Relaxed crystal structures

LiRhTe2 (P-3m1), relaxed in r2SCAN+rVV10:
{"group": "P-3m1", "cell": {"a": 4.078, "c": 5.948}, "sites": [["Li", "1a", 0, 0, 0], ["Rh", "1b", 0, 0, 0.5], ["Te", "2d", "1/3", "2/3", 0.281]]}

Th3IrTe2 (C2/m), relaxed in r2SCAN+rVV10:
{"group": "C2/m", "cell": {"a": 7.574, "b": 13.074, "c": 7.845, "beta": 108.86}, "sites": [["Th", "4i", 0.2977, 0, 0.793], ["Th", "8j", 0.245, 0.3158, 0.7894], ["Ir", "4g", 0, 0.3324, 0], ["Te", "2a", 0, 0, 0], ["Te", "2d", 0, 0.5, 0.5], ["Te", "4h", 0, 0.154, 0.5]]}

NaRhTe2 (P-3m1), relaxed in r2SCAN+rVV10:
{"group": "P-3m1", "cell": {"a": 4.049, "c": 6.96}, "sites": [["Na", "1a", 0, 0, 0], ["Rh", "1b", 0, 0, 0.5], ["Te", "2d", "1/3", "2/3", 0.3105]]}

ErUTe4 (Imm2), relaxed in r2SCAN+rVV10:
{"group": "Imm2", "cell": {"a": 4.204, "b": 6.092, "c": 14.143}, "sites": [["Er", "2a", 0, 0, 0], ["U", "2a", 0, 0, 0.2773], ["Te", "2b", 0, 0.5, 0.3482], ["Te", "2b", 0, 0.5, 0.9363], ["Te", "4d", 0, 0.2513, 0.6408]]}

HfNbTe4 (P-3m1), relaxed in r2SCAN+rVV10:
{"group": "P-3m1", "cell": {"a": 3.835, "c": 13.593}, "sites": [["Hf", "1a", 0, 0, 0], ["Nb", "1b", 0, 0, 0.5], ["Te", "2d", "1/3", "2/3", 0.1329], ["Te", "2d", "1/3", "2/3", 0.6292]]}

GeNb3Te6 (Pnma), relaxed in r2SCAN+rVV10:
{"group": "Pnma", "cell": {"a": 6.478, "b": 14.155, "c": 11.623}, "sites": [["Ge", "4c", 0.0755, 0.25, 0.0754], ["Nb", "4c", 0.1739, 0.25, 0.8343], ["Nb", "4c", 0.1957, 0.25, 0.5306], ["Nb", "4c", 0.4666, 0.25, 0.186], ["Te", "8d", 0.1372, 0.6209, 0.4947], ["Te", "8d", 0.1467, 0.6178, 0.1814], ["Te", "8d", 0.2113, 0.6175, 0.8407]]}

GeTa3Te6 (Pnma), relaxed in r2SCAN+rVV10:
{"group": "Pnma", "cell": {"a": 6.462, "b": 14.216, "c": 11.558}, "sites": [["Ge", "4c", 0.0738, 0.25, 0.0755], ["Ta", "4c", 0.1728, 0.25, 0.8334], ["Ta", "4c", 0.1945, 0.25, 0.5305], ["Ta", "4c", 0.4651, 0.25, 0.1853], ["Te", "8d", 0.1393, 0.6215, 0.4935], ["Te", "8d", 0.1468, 0.6182, 0.1804], ["Te", "8d", 0.2126, 0.6179, 0.8396]]}
